Relaxed point defects in La2Mo2O9 (P1)

Each is one defect in a periodic cell, named by the atoms that it adds and removes. Nearby atoms may have rearranged, and its site needn't be the most stable one. Unless it was free, the lattice is the bulk crystal's, which may come from another functional.

One interstitial Cl atom (ClLa8Mo8O36, charge -1), loosely relaxed in r2SCAN:
53
Lattice="-0.2969 -7.0054 -7.063 6.8238 -7.2536 0.1261 -7.2722 -7.1497 0.3874" pbc="T T T"
Mo -4.328 -15.635 -6.505
O 1.701 -9.488 -6.095
O 1.871 -16.675 -5.8
O -2.492 -8.216 -5.838
O 3.085 -12.415 -5.694
O -3.984 -12.219 -5.57
Cl -1.304 -16.584 -5.473
O 5.785 -12.384 -5.446
O -1.348 -12.276 -5.353
O -3.526 -15.095 -5.041
O 0.978 -6.544 -4.917
La 0.868 -11.287 -4.802
O 0.702 -13.848 -4.689
La -6.131 -11.145 -4.664
Mo 4.33 -12.028 -4.442
Mo -2.773 -11.995 -4.259
O -0.209 -9.036 -4.215
O 3.393 -10.571 -3.909
O -3.61 -10.499 -3.678
Mo 0.791 -7.7 -3.609
O 0.457 -16.292 -3.296
O -2.614 -5.996 -3.347
O 5.845 -11.048 -3.168
Mo 0.833 -14.62 -3.084
O -3.119 -13.246 -3.073
O -1.207 -11.221 -3.068
La 4.685 -8.715 -3.08
O 2.314 -8.207 -2.954
O 1.424 -4.604 -2.658
O -4.346 -7.467 -2.578
O 1.212 -12.116 -2.508
La -2.308 -8.838 -2.522
O -0.223 -7.084 -2.294
O -0.49 -14.157 -1.971
Mo -0.051 -4.063 -1.628
Mo -0.224 -11.439 -1.384
O -0.215 -9.685 -1.212
O 4.454 -7.536 -1.052
La 3.186 -5.402 -1.127
O -0.149 -2.391 -1.097
O 3.583 -10.053 -1.013
La -3.781 -5.449 -1.017
O -1.417 -5.029 -0.99
O -3.536 -9.951 -0.668
O -1.669 -12.16 -0.628
O -2.534 -7.544 -0.546
O 2.04 -7.458 -0.237
O 0.964 -4.857 -0.175
O -5.161 -7.366 -0.062
O 0.826 -11.998 0.033
La 6.478 -7.278 0.113
Mo 3.261 -8.776 0.212
La -0.321 -7.088 0.206

One interstitial Cl atom (ClLa8Mo8O36, charge +1), loosely relaxed in r2SCAN:
53
Lattice="-0.2969 -7.0054 -7.063 6.8238 -7.2536 0.1261 -7.2722 -7.1497 0.3874" pbc="T T T"
Mo -4.148 -15.706 -6.553
O 1.893 -9.337 -5.941
O 3.078 -12.415 -5.764
Cl -1.867 -9.946 -5.744
O -2.315 -8.294 -5.647
O 2.017 -16.452 -5.497
O -3.958 -12.324 -5.515
O 5.733 -12.259 -5.469
O -2.843 -15.407 -5.347
O -1.284 -12.256 -5.28
O 0.892 -6.521 -4.956
La 0.933 -11.22 -4.771
O 0.796 -13.725 -4.711
La -6.096 -11.176 -4.64
Mo 4.268 -12.098 -4.442
Mo -2.77 -12.078 -4.195
O -0.353 -16.23 -4.042
O 3.364 -10.62 -3.897
O 0.04 -9.018 -3.918
Mo 0.847 -7.521 -3.487
Mo 0.652 -14.899 -3.405
O -3.741 -10.784 -3.39
O -2.812 -6.15 -3.416
O -2.885 -13.432 -3.1
O 5.743 -11.174 -3.145
O -1.258 -11.121 -2.96
La 4.716 -8.822 -3.015
O 2.457 -7.848 -2.892
O -4.64 -8.09 -2.826
La -2.33 -8.829 -2.688
O 1.341 -4.705 -2.703
O 1.178 -11.817 -2.403
O -0.244 -6.941 -2.218
O -0.378 -14.302 -2.105
Mo -0.111 -4.137 -1.62
Mo -0.273 -11.317 -1.322
O -0.171 -2.403 -1.288
La 3.178 -5.388 -1.202
La -3.891 -5.474 -1.057
O 3.186 -9.999 -1.012
O -0.422 -9.608 -0.885
O -1.529 -4.979 -0.879
O -2.597 -7.553 -0.774
O 4.436 -7.613 -0.79
O -1.632 -12.316 -0.678
O -3.509 -10.044 -0.639
O 1.861 -7.526 -0.274
O 0.953 -4.804 -0.194
O -5.028 -7.389 -0.069
O 0.783 -12.005 0.115
Mo 3.114 -8.7 0.158
La -0.545 -7.11 0.252
La -0.567 -14.3 0.435

One interstitial Cl atom (ClLa8Mo8O36, atomic moments summing to 0.9 μB), loosely relaxed in r2SCAN:
53
Lattice="-0.2969 -7.0054 -7.063 6.8238 -7.2536 0.1261 -7.2722 -7.1497 0.3874" pbc="T T T"
Mo 2.895 -15.686 -6.765
Mo -4.177 -15.719 -6.625
O 1.885 -9.377 -5.999
O 3.085 -12.326 -5.78
Cl -1.838 -9.986 -5.787
O 1.907 -16.538 -5.551
O -3.932 -12.358 -5.549
O -2.86 -15.41 -5.448
O 4.216 -15.065 -5.395
O 5.732 -12.255 -5.417
O -1.225 -12.584 -5.154
O 0.934 -6.529 -4.963
La 0.868 -11.241 -4.807
O 0.981 -13.752 -4.654
La -6.092 -11.175 -4.621
Mo 4.236 -12.065 -4.424
Mo -2.739 -12.126 -4.231
O -0.427 -16.192 -4.064
O 3.362 -10.576 -3.893
O 0.071 -9.022 -3.93
O -3.71 -10.788 -3.469
Mo 0.861 -7.523 -3.49
Mo 0.647 -14.92 -3.4
O 3.891 -13.326 -3.237
O -2.951 -13.426 -3.077
O 5.724 -11.191 -3.099
O -1.24 -11.137 -2.988
La 4.714 -8.824 -2.914
La -2.366 -8.817 -2.814
O -4.708 -8.29 -2.835
O 2.443 -7.861 -2.841
O 1.351 -4.714 -2.698
O 1.202 -11.745 -2.39
O -0.254 -6.931 -2.249
O -0.335 -14.256 -2.094
Mo -0.099 -4.159 -1.603
Mo -0.267 -11.297 -1.334
O -0.121 -2.42 -1.305
La 3.198 -5.423 -1.213
La -3.87 -5.426 -1.025
O 3.344 -9.958 -0.934
O -0.414 -9.584 -0.91
O -2.616 -7.561 -0.863
O 4.504 -7.6 -0.868
O -1.5 -5.023 -0.843
O -1.634 -12.282 -0.671
O -3.522 -10.052 -0.713
O 1.968 -7.487 -0.193
O 0.964 -4.84 -0.186
O -5.048 -7.379 -0.103
O 0.767 -11.983 0.122
La 6.65 -7.137 0.073
La -0.567 -7.202 0.218
